Relaxed surfaces of HgNb3Mo3 (P4/nmm)

Miller indices refer to the conventional cell with roughly a = 3.2 Å, c = 23.5 Å. A slab's termination, or an adsorbate's site, needn't be the most stable one. Unless it was free, the lattice is the bulk crystal's, which may come from another functional.

A (001) slab (2 Hg, 6 Mo and 6 Nb atoms), relaxed in r2SCAN:
14
Lattice="3.2199 0 0 0 3.2199 0 0 0 36.2202" pbc="T T F"
Hg 2.415 2.415 7.409
Nb 0.805 0.805 9.362
Mo 2.415 2.415 10.88
Nb 0.805 0.805 12.5
Mo 2.415 2.415 14.125
Nb 0.805 0.805 15.692
Mo 2.415 2.415 17.365
Mo 0.805 0.805 18.855
Nb 2.415 2.415 20.528
Mo 0.805 0.805 22.096
Nb 2.415 2.415 23.72
Mo 0.805 0.805 25.34
Nb 2.415 2.415 26.858
Hg 0.805 0.805 28.811
